Relaxed structures from a DFT study of N on C's site next to O on C's site in C (Fd-3m)

They can include metastable forms and reference structures, such as a clean host or a free molecule. Learned potentials proposed many of the starting structures, and made any amorphous part.

A periodic cell (C254NO, charge +1), relaxed in HSE06:
256
Lattice="-7.0913 7.0913 7.0913 7.0913 -7.0913 7.0913 7.0913 7.0913 -7.0913" pbc="T T T"
C 5.321 7.089 -5.318
C 4.434 6.204 -4.434
C 6.206 7.975 -4.431
C 4.43 9.749 -4.431
C 5.32 5.316 -3.548
C 7.093 7.087 -3.544
C 5.318 8.862 -3.545
C 2.662 2.657 -2.658
C 4.433 4.427 -2.665
C 7.981 4.43 -2.662
C 6.206 6.203 -2.66
C 4.431 7.976 -2.661
C 3.548 1.77 -1.771
C 10.642 1.778 -1.772
C 1.779 3.544 -1.77
C 5.32 3.543 -1.775
C 8.872 3.55 -1.78
C 3.546 5.309 -1.782
C 7.092 5.318 -1.773
C 5.314 7.087 -1.774
C 3.54 8.859 -1.777
C 2.661 0.884 -0.884
C 0.897 2.659 -0.875
C 4.434 2.657 -0.887
C 7.984 2.658 -0.893
C 2.661 4.427 -0.889
C 6.206 4.431 -0.888
C 4.427 6.189 -0.903
C 7.974 6.206 -0.885
C 2.648 7.967 -0.904
C 6.193 7.976 -0.877
C 4.426 9.745 -0.885
C 2.657 11.512 -0.877
C 0.887 13.293 -0.885
C 0.002 -0.003 0.002
C 3.547 -0.003 0.003
C 7.093 0.002 -0.003
C 10.638 0.003 -0.003
C 1.778 1.77 0.006
C 5.321 1.773 -0.002
C 8.866 1.775 -0.003
C 0.002 3.544 0.007
C 3.547 3.543 0
C 7.093 3.547 -0.004
C 1.767 5.308 -0.005
C 5.314 5.317 -0.004
C 3.534 7.058 -0.033
C 7.084 7.094 0.003
C 1.739 8.853 -0.033
C 5.289 8.863 0.014
C 3.544 10.608 0.014
C 1.775 12.403 0.003
C 6.209 -0.883 0.888
C 9.752 -0.884 0.884
C 0.888 0.884 0.889
C 4.433 0.886 0.886
C 7.979 0.889 0.884
C 11.525 0.886 0.887
C -0.886 2.657 0.89
C 2.661 2.657 0.889
C 6.206 2.66 0.884
C 9.75 2.661 0.887
C 0.883 4.426 0.888
C 4.431 4.43 0.885
C 7.974 4.436 0.886
C 2.648 6.187 0.876
C 6.193 6.214 0.885
C 0.868 7.967 0.876
C 4.37 7.952 0.861
C 2.633 9.689 0.861
C 0.895 11.512 0.885
C -0.883 13.293 0.886
N 3.386 8.705 1.614
C 3.551 -1.772 1.779
C 7.111 -1.753 1.774
C 10.639 -1.772 1.77
C 1.775 -0.003 1.775
C 5.32 0.004 1.773
C 8.87 0.006 1.771
C 0.001 1.77 1.775
C 3.546 1.773 1.774
C 7.092 1.775 1.77
C 10.637 1.774 1.773
C -1.776 3.543 1.776
C 1.772 3.543 1.775
C 5.318 3.546 1.771
C 8.861 3.549 1.773
C -0.01 5.309 1.774
C 3.54 5.314 1.768
C 7.083 5.325 1.773
C 1.739 7.058 1.762
C 5.289 7.105 1.772
C -0.005 8.859 1.768
C 1.786 10.608 1.772
C 0.006 12.402 1.773
C 2.633 7.952 2.598
C 9.754 -2.659 2.658
C 6.242 -2.622 2.671
C 0.892 -0.893 2.659
C 4.435 -0.879 2.663
C 7.988 -0.876 2.659
C 2.658 0.886 2.661
C 6.205 0.89 2.658
C 9.753 0.889 2.657
C 0.885 2.657 2.662
C 4.43 2.66 2.658
C 7.976 2.661 2.658
C -0.892 4.427 2.661
C 2.657 4.43 2.659
C 6.202 4.435 2.658
C 9.747 4.434 2.66
C -2.662 6.204 2.662
C 0.87 6.189 2.655
C 4.426 6.206 2.654
C -0.889 7.976 2.659
C -2.659 9.749 2.658
C 0.887 9.745 2.654
C -0.884 11.521 2.658
C 1.78 -1.78 3.55
C 8.87 -1.77 3.544
C 3.545 0.004 3.548
C 7.093 0.006 3.544
C 10.638 -0.001 3.543
C 1.77 1.773 3.549
C 5.315 1.775 3.543
C 8.863 1.774 3.543
C -0.003 3.543 3.548
C 3.543 3.546 3.546
C 7.088 3.548 3.544
C 10.634 3.545 3.546
C -1.776 5.316 3.548
C 1.768 5.317 3.542
C 5.315 5.321 3.543
C 8.859 5.321 3.547
C -3.546 7.089 3.549
C -0.002 7.087 3.542
C 3.544 7.105 3.517
C -1.773 8.862 3.546
C 1.786 8.863 3.517
C -3.544 10.634 3.543
C 0.002 10.634 3.543
C 3.567 -3.486 3.605
C 7.112 -3.536 3.556
C 5.328 -1.752 3.556
C 7.988 -2.654 4.438
C 2.66 -0.883 4.437
C 6.21 -0.875 4.438
C 9.752 -0.889 4.427
C 0.883 0.886 4.436
C 4.43 0.89 4.433
C 7.975 0.888 4.427
C -0.89 2.657 4.435
C 2.656 2.66 4.434
C 6.199 2.661 4.427
C 9.748 2.659 4.43
C -2.662 4.429 4.435
C 0.884 4.431 4.434
C 4.43 4.435 4.43
C 7.975 4.433 4.431
C -4.433 6.202 4.436
C -0.888 6.203 4.434
C 2.657 6.214 4.421
C 6.202 6.208 4.43
C -2.659 7.975 4.434
C 0.895 7.976 4.421
C 4.425 8.001 4.417
C -0.884 9.749 4.43
C 2.682 9.744 4.417
C 6.242 -4.42 4.47
C 4.443 -2.622 4.47
C 7.111 -5.318 5.339
C 5.328 -3.536 5.34
C 3.546 -1.753 5.339
C 7.093 -1.77 5.321
C 1.769 0.002 5.321
C 5.316 0.006 5.321
C 8.859 -0.005 5.308
C -0.008 1.773 5.325
C 3.542 1.775 5.32
C 7.081 1.773 5.309
C -1.776 3.543 5.321
C 1.768 3.547 5.321
C 5.316 3.548 5.316
C 8.86 3.542 5.317
C -3.546 5.311 5.325
C -0.001 5.318 5.32
C 3.545 5.325 5.311
C 7.09 5.319 5.318
C -5.317 7.088 5.321
C -1.772 7.087 5.321
C 1.775 7.094 5.312
C 5.322 7.099 5.311
C 0.006 8.864 5.311
C 6.209 -6.203 6.209
C 4.435 -4.428 6.212
C 2.66 -2.655 6.209
C 6.21 -2.654 6.216
C 4.431 -0.876 6.216
C 7.975 -0.889 6.203
C 2.656 0.889 6.207
C 6.199 0.888 6.203
C 0.879 2.658 6.212
C 4.43 2.662 6.204
C 7.961 2.655 6.189
C -0.889 4.43 6.209
C 2.658 4.436 6.202
C 6.203 4.433 6.203
C -2.661 6.198 6.212
C 0.887 6.206 6.202
C 4.431 6.211 6.198
C -0.883 7.977 6.202
C 2.661 7.98 6.201
C 5.32 -5.319 7.095
C 3.545 -3.543 7.095
C 1.769 -1.77 7.094
C 5.316 -1.77 7.098
C 3.543 0.006 7.097
C 7.08 -0.005 7.087
C 1.769 1.775 7.094
C 5.315 1.774 7.091
C -0.008 3.55 7.1
C 3.545 3.549 7.089
C 7.089 3.542 7.088
C -1.769 5.311 7.1
C 1.774 5.321 7.088
C 5.319 5.321 7.087
C 4.43 -2.659 7.982
C 2.656 -0.884 7.98
C 6.199 -0.889 7.98
C 0.882 0.888 7.98
C 4.43 0.889 7.98
C -0.902 2.652 8.001
C 2.659 2.661 7.977
C 6.202 2.659 7.976
C -2.667 4.417 8.001
C 0.889 4.436 7.98
C 4.432 4.434 7.975
C -4.431 6.201 7.98
C 3.542 -1.772 8.867
C 1.769 0.003 8.866
C 5.315 -0.001 8.866
C 0 1.778 8.87
C 3.545 1.774 8.865
C 1.776 3.548 8.864
C 5.318 3.545 8.862
C -1.714 3.605 8.886
C 0.879 -0.88 9.75
C -0.902 0.91 9.744
C -4.409 4.417 9.744
C 2.659 0.886 9.753
C 0.893 2.663 9.755
O -2.457 2.862 9.953
C -0.008 0.008 10.641
C 1.776 1.772 10.64
C -1.714 1.795 10.696
C 0.889 0.888 11.528

A periodic cell (C254NO, net moment 1 μB), relaxed in HSE06:
256
Lattice="-7.0913 7.0913 7.0913 7.0913 -7.0913 7.0913 7.0913 7.0913 -7.0913" pbc="T T T"
C 6.206 4.448 -4.447
C 6.183 7.993 -4.425
C 7.093 3.557 -3.558
C 5.321 5.325 -3.554
C 3.547 3.545 -3.545
C 5.291 8.864 -3.526
C 2.663 2.654 -2.655
C 6.209 2.666 -2.667
C 9.749 2.662 -2.663
C 4.435 4.435 -2.663
C 7.979 4.446 -2.674
C 2.66 6.202 -2.659
C 6.208 6.213 -2.671
C 2.655 9.751 -2.656
C 4.418 7.98 -2.649
C 7.095 1.778 -1.778
C 1.778 3.526 -1.753
C 5.326 3.55 -1.778
C 8.865 3.553 -1.782
C 3.548 5.318 -1.774
C 7.094 5.326 -1.782
C 1.773 7.089 -1.771
C 5.318 7.095 -1.776
C 3.537 8.865 -1.766
C 6.211 0.889 -0.889
C 11.526 2.65 -0.886
C 4.446 2.664 -0.89
C 7.979 2.664 -0.893
C 2.666 4.43 -0.882
C 6.21 4.438 -0.892
C 0.888 6.201 -0.884
C 4.435 6.206 -0.888
C 2.655 7.978 -0.883
C 0.885 9.75 -0.886
C 4.427 9.753 -0.884
C 0.892 2.618 -0.842
C 7.095 0.001 0.001
C 1.891 1.773 0.022
C 5.331 1.776 -0.003
C 8.863 1.775 -0.003
C 12.411 1.754 0.006
C 0.002 3.529 0.018
C 7.095 3.55 -0.005
C 10.635 3.544 -0.001
C 3.573 3.563 0.002
C 1.774 5.315 0.002
C 5.326 5.325 -0.002
C 0.001 7.09 0.002
C 3.545 7.091 -0.001
C 1.771 8.864 0.001
C 6.211 -0.889 0.889
O 1.273 0.946 0.946
C 4.453 0.888 0.887
C 7.979 0.886 0.886
C 11.515 0.885 0.884
C 2.712 2.687 0.892
C 6.213 2.662 0.884
C 9.748 2.66 0.885
C 0.888 4.428 0.89
C 4.447 4.442 0.885
C 7.979 4.434 0.884
C -0.887 6.203 0.888
C 2.659 6.204 0.885
C 6.208 6.209 0.884
C 0.885 7.978 0.886
C 4.431 7.978 0.885
C 2.658 9.753 0.886
C 0.885 11.529 0.881
C 0.003 12.435 1.741
C 7.095 -1.778 1.777
C 1.891 0.022 1.773
C 5.331 -0.002 1.775
C 8.863 -0.003 1.775
C 12.411 0.006 1.754
C 3.581 1.783 1.783
C 7.096 1.772 1.771
C 10.63 1.773 1.773
C 1.775 3.545 1.773
C 8.863 3.547 1.771
C 5.329 3.55 1.771
C -0.002 5.318 1.775
C 3.547 5.319 1.77
C 7.093 5.321 1.771
C -1.775 7.092 1.774
C 1.77 7.092 1.77
C 5.318 7.092 1.771
C 0 8.866 1.771
C 3.544 8.865 1.772
C 1.772 10.642 1.77
C -0.164 1.928 1.928
C 11.525 -0.886 2.649
C 0.892 -0.842 2.618
C 2.663 -2.655 2.654
C 6.209 -2.667 2.666
C 9.749 -2.663 2.662
C 4.446 -0.889 2.664
C 7.979 -0.892 2.664
C 2.712 0.892 2.687
C 6.213 0.884 2.662
C 9.748 0.885 2.66
C 0.871 2.678 2.678
C 4.45 2.664 2.664
C 7.978 2.656 2.656
C 11.509 2.664 2.663
C -0.893 4.439 2.663
C 2.659 4.431 2.659
C 6.208 4.432 2.655
C 0.885 6.205 2.658
C 4.428 6.205 2.654
C -0.885 7.979 2.657
C 2.654 7.978 2.653
C 6.204 7.976 2.659
C -2.658 9.751 2.659
C 0.886 9.756 2.654
C 3.547 -3.544 3.545
C 1.778 -1.753 3.525
C 0.002 0.019 3.529
C 7.095 -0.004 3.55
C 10.635 0 3.544
C 1.775 1.773 3.544
C 5.329 1.772 3.55
C 8.863 1.772 3.547
C 3.548 3.545 3.545
C 7.092 3.539 3.539
C 10.629 3.549 3.548
C -1.777 5.323 3.548
C 1.77 5.32 3.545
C 5.314 5.315 3.538
C 8.859 5.318 3.546
C 0 7.093 3.543
C 3.535 7.091 3.535
C 7.088 7.088 3.545
C -1.768 8.866 3.541
C 1.771 8.867 3.541
C 5.316 8.859 3.547
C 7.093 -3.557 3.557
C 5.326 -1.778 3.55
C 8.865 -1.781 3.553
C 3.573 0.002 3.562
C 0 3.569 3.568
C -3.55 7.093 3.55
C 6.206 -4.447 4.448
C 4.435 -2.663 4.434
C 7.979 -2.674 4.446
C 2.666 -0.881 4.429
C 6.21 -0.892 4.438
C 0.888 0.891 4.427
C 4.447 0.885 4.442
C 7.979 0.884 4.434
C -0.893 2.663 4.439
C 2.659 2.659 4.431
C 6.208 2.655 4.432
C -2.663 4.434 4.434
C 0.883 4.444 4.443
C 4.429 4.429 4.429
C 7.973 4.421 4.42
C -4.441 6.205 4.441
C -0.885 6.208 4.432
C 2.653 6.204 4.427
C 6.194 6.198 4.419
C -2.651 7.979 4.428
C 0.886 7.98 4.428
C 4.413 7.974 4.416
C 5.321 -3.554 5.324
C 3.548 -1.774 5.318
C 7.094 -1.782 5.326
C 1.774 0.002 5.315
C 5.326 -0.002 5.325
C -0.002 1.775 5.318
C 3.547 1.771 5.319
C 7.093 1.771 5.32
C -1.777 3.548 5.323
C 1.77 3.546 5.32
C 5.314 3.538 5.315
C 8.859 3.546 5.318
C -3.548 5.321 5.321
C 0.001 5.325 5.324
C 3.535 5.313 5.313
C 7.084 5.293 5.293
C -5.334 7.096 5.334
C -1.766 7.092 5.315
C 1.77 7.092 5.316
C 5.282 7.086 5.289
C -3.528 8.863 5.31
C 3.541 8.863 5.314
C 2.66 -2.659 6.201
C 6.208 -2.671 6.213
C 0.888 -0.883 6.2
C 4.435 -0.888 6.206
C -0.887 0.888 6.203
C 2.659 0.886 6.204
C 6.208 0.884 6.208
C 0.885 2.658 6.205
C 4.428 2.654 6.204
C -4.441 4.442 6.204
C -0.885 4.432 6.207
C 2.653 4.427 6.204
C 6.194 4.42 6.198
C -2.646 6.202 6.202
C 0.886 6.207 6.207
C 4.412 6.196 6.196
C 7.92 6.194 6.193
C 6.174 7.922 6.19
C -4.397 7.974 6.197
C 2.655 7.978 6.202
N 6.905 6.929 6.929
C 1.773 -1.771 7.088
C 5.318 -1.776 7.094
C 0.001 0.002 7.089
C 3.545 0 7.091
C -1.775 1.774 7.091
C 1.77 1.77 7.091
C 5.318 1.771 7.092
C 0 3.544 7.093
C 3.535 3.536 7.091
C 7.088 3.545 7.088
C -3.55 3.55 7.093
C -5.334 5.334 7.096
C -1.766 5.316 7.092
C 1.77 5.316 7.092
C 5.282 5.289 7.086
C -3.517 7.086 7.086
C 3.536 7.088 7.088
C 6.174 6.19 7.922
C 6.183 -4.425 7.993
C 4.418 -2.649 7.98
C 2.655 -0.883 7.977
C 0.885 0.886 7.977
C 4.431 0.886 7.978
C -0.885 2.657 7.979
C 2.654 2.653 7.978
C 6.204 2.66 7.976
C -2.651 4.428 7.979
C 0.886 4.429 7.98
C 4.413 4.417 7.974
C -4.397 6.197 7.974
C 2.655 6.202 7.978
C 5.291 -3.526 8.864
C 3.537 -1.766 8.864
C 1.771 0.002 8.864
C 0 1.771 8.865
C 3.544 1.772 8.865
C -1.768 3.541 8.866
C 1.771 3.542 8.867
C 5.316 3.548 8.859
C -3.528 5.311 8.863
C 3.541 5.314 8.863
C 2.655 -2.656 9.751
C 0.885 -0.885 9.75
C 4.427 -0.884 9.753
C 2.658 0.886 9.753
C -2.658 2.659 9.751
C 0.886 2.655 9.755
C 1.772 1.77 10.642
C 0.885 0.882 11.529
C 0.003 1.741 12.435

A periodic cell (C254NO, charge -1), relaxed in HSE06:
256
Lattice="-7.0913 7.0913 7.0913 7.0913 -7.0913 7.0913 7.0913 7.0913 -7.0913" pbc="T T T"
C 6.201 6.205 -6.201
C 7.08 5.323 -5.317
C 5.316 7.094 -5.317
C 6.196 4.435 -4.429
C 9.7 4.453 -4.44
C 4.43 6.209 -4.429
C 7.964 6.213 -4.43
C 3.546 3.549 -3.543
C 7.076 3.548 -3.542
C 5.314 5.324 -3.541
C 8.838 5.331 -3.548
C 3.546 7.096 -3.542
C 2.663 2.66 -2.657
C 6.195 2.662 -2.655
C 4.43 4.439 -2.653
C 7.96 4.437 -2.654
C 2.659 6.207 -2.655
C 6.198 6.212 -2.653
C 4.431 7.982 -2.653
C 2.66 9.75 -2.656
C 9.692 2.66 -2.635
C 3.547 1.774 -1.771
C 7.078 1.773 -1.767
C 1.778 3.546 -1.77
C 8.833 3.544 -1.755
C 5.313 3.551 -1.766
C 3.545 5.328 -1.763
C 7.082 5.325 -1.767
C 1.771 7.091 -1.771
C 5.317 7.102 -1.762
C 3.546 8.868 -1.766
C 1.773 10.636 -1.771
C 2.666 0.885 -0.881
C 6.2 0.888 -0.885
C 0.906 2.656 -0.871
C 4.431 2.662 -0.882
C 7.961 2.661 -0.876
C 11.522 2.655 -0.894
C 2.66 4.435 -0.883
C 6.198 4.44 -0.877
C 9.743 4.427 -0.89
C 4.43 6.222 -0.87
C 2.653 7.984 -0.881
C 0.004 -0.003 0.007
C 3.55 0 0
C 7.093 0.003 0
C 10.641 0 -0.001
C 1.784 1.773 0.01
C 5.316 1.773 0.004
C 8.865 1.775 -0.003
C 3.546 3.549 0.005
C 7.082 3.548 0.008
C 10.635 3.543 -0.006
C 1.771 5.319 0
C 5.315 5.332 0.013
C 8.862 5.319 -0.001
C 3.54 7.115 0.025
C 1.747 8.866 -0.012
C 1.772 12.408 0.002
C 6.212 -0.882 0.885
C 9.755 -0.882 0.885
C 0.89 0.885 0.891
C 4.433 0.885 0.889
C 7.983 0.889 0.885
C 11.524 0.888 0.886
C -0.886 2.658 0.885
C 2.664 2.659 0.893
C 6.201 2.661 0.891
C 9.751 2.66 0.884
C 0.883 4.431 0.885
C 4.431 4.438 0.892
C 7.975 4.434 0.888
C 2.652 6.209 0.892
C 6.202 6.224 0.903
C 0.869 7.972 0.882
C 4.425 8.03 0.935
C 2.609 9.758 0.865
C 0.868 11.528 0.882
C 10.638 -1.77 1.774
C 7.124 -1.749 1.78
C 1.773 -0.001 1.774
C 5.321 -0.003 1.771
C 8.877 0.012 1.774
C 0 1.773 1.774
C 3.548 1.772 1.776
C 7.092 1.773 1.773
C 10.64 1.777 1.773
C 1.773 3.546 1.773
C 5.318 3.548 1.776
C 8.864 3.545 1.772
C -0.009 5.31 1.771
C 3.544 5.324 1.776
C 7.093 5.322 1.778
C 1.742 7.073 1.775
C 5.313 7.122 1.806
C -0.015 8.861 1.77
C 3.406 8.88 1.79
C 1.736 10.646 1.764
C 9.753 -2.658 2.66
C 4.432 -0.897 2.655
C 7.999 -0.869 2.655
C -0.89 0.89 2.661
C 2.66 0.884 2.66
C 6.206 0.884 2.658
C 9.757 0.894 2.659
C -2.657 2.66 2.66
C 0.887 2.659 2.66
C 4.434 2.659 2.659
C 7.978 2.659 2.659
C -0.89 4.428 2.658
C 2.66 4.435 2.659
C 6.205 4.434 2.661
C 0.87 6.194 2.658
C 4.431 6.213 2.664
C -0.896 7.974 2.657
C 2.601 7.954 2.659
O 3.972 9.703 2.707
C 0.861 9.75 2.66
C 5.321 -1.796 3.522
C 8.867 -1.771 3.545
C -0.007 0.006 3.548
C 3.546 -0.007 3.542
C 7.095 -0.002 3.541
C -1.773 1.776 3.548
C 1.774 1.772 3.545
C 5.318 1.77 3.543
C 8.865 1.774 3.547
C -3.543 3.543 3.547
C 0.001 3.546 3.546
C 3.549 3.546 3.542
C 7.092 3.545 3.546
C -1.775 5.315 3.545
C 1.774 5.321 3.544
C 5.321 5.319 3.548
C -3.544 7.09 3.544
C -0.013 7.085 3.546
C 3.555 7.107 3.538
C -1.779 8.866 3.544
C 3.406 10.62 3.53
C 1.732 8.854 3.556
C 4.425 -2.708 4.38
C 7.976 -2.668 4.428
C 2.653 -0.891 4.426
C 6.201 -0.9 4.42
C 0.884 0.888 4.433
C 4.431 0.88 4.428
C 7.975 0.886 4.431
C -0.886 2.661 4.435
C 2.666 2.66 4.425
C 6.202 2.657 4.428
C -2.658 4.43 4.434
C 0.891 4.434 4.429
C 4.433 4.433 4.43
C 7.982 4.428 4.433
C -4.426 6.2 4.433
C -0.891 6.203 4.43
C 2.666 6.215 4.432
C 6.215 6.194 4.437
C -2.659 7.982 4.428
C 0.866 7.973 4.437
C 4.487 7.97 4.44
C 7.129 -5.321 5.347
C 5.313 -3.579 5.288
C 3.54 -1.797 5.295
C 7.089 -1.781 5.309
C 1.771 -0.002 5.319
C 5.317 -0.011 5.308
C 0.003 1.777 5.321
C 3.546 1.769 5.314
C 7.084 1.771 5.313
C -1.771 3.547 5.321
C 1.786 3.544 5.307
C 5.316 3.544 5.316
C -3.542 5.319 5.319
C 0.001 5.319 5.316
C 3.549 5.319 5.318
C 7.095 5.312 5.322
C -5.308 7.087 5.323
C -1.776 7.099 5.311
C 1.772 7.093 5.317
C 5.322 7.068 5.342
C 3.555 8.872 5.303
C 6.215 -6.21 6.216
C 6.202 -2.675 6.186
C 0.882 -0.883 6.209
C 4.43 -0.903 6.188
C 7.973 -0.89 6.201
C -0.89 0.899 6.218
C 2.659 0.883 6.203
C 6.198 0.88 6.198
C -2.659 2.664 6.216
C 0.908 2.664 6.188
C 4.43 2.657 6.201
C 7.964 2.658 6.197
C -4.429 4.431 6.21
C -0.88 4.434 6.201
C 2.664 4.433 6.2
C 6.201 4.429 6.205
C -6.201 6.202 6.208
C -2.654 6.218 6.192
C 0.889 6.206 6.204
C 4.436 6.194 6.216
C 2.666 7.978 6.195
C 5.321 -5.321 7.091
C 7.093 -3.551 7.088
C 5.315 -1.786 7.078
C -0.002 0.009 7.1
C 3.545 -0.01 7.082
C 7.082 -0.006 7.085
C -1.771 1.796 7.115
C 1.776 1.773 7.09
C 5.314 1.768 7.086
C -3.544 3.547 7.102
C 0.033 3.539 7.068
C 3.547 3.545 7.089
C 7.08 3.545 7.087
C -1.778 5.337 7.073
C 1.78 5.321 7.089
C 5.317 5.313 7.097
C 4.431 -2.664 7.972
C 2.66 -0.889 7.975
C 6.198 -0.895 7.97
C 0.884 0.891 7.987
C 4.43 0.88 7.971
C -0.866 2.696 7.975
C 2.661 2.659 7.976
C 6.196 2.657 7.975
C -2.622 4.436 7.974
C 0.901 4.437 7.973
C 4.431 4.43 7.98
C -4.429 6.2 7.979
C -1.606 3.689 8.721
C 5.318 -3.548 8.862
C 3.546 -1.777 8.861
C 1.778 -0.003 8.864
C 5.313 -0.006 8.859
C -0.003 1.784 8.877
C 3.546 1.77 8.861
C 1.779 3.547 8.863
C 5.313 3.545 8.865
C -3.544 5.308 8.863
C 4.431 -0.891 9.748
C 2.663 0.885 9.75
C -0.866 4.435 9.714
C 2.664 -2.665 9.75
C 0.906 -0.901 9.754
C -0.855 0.877 9.803
C 0.892 2.66 9.75
C 4.43 2.66 9.75
C 1.784 -1.783 10.637
C 0.037 -0.028 10.639
C 1.781 1.772 10.638
C -0.003 3.533 10.626
N -1.571 1.6 10.81
C 0.907 0.879 11.531
C -0.855 2.607 11.533
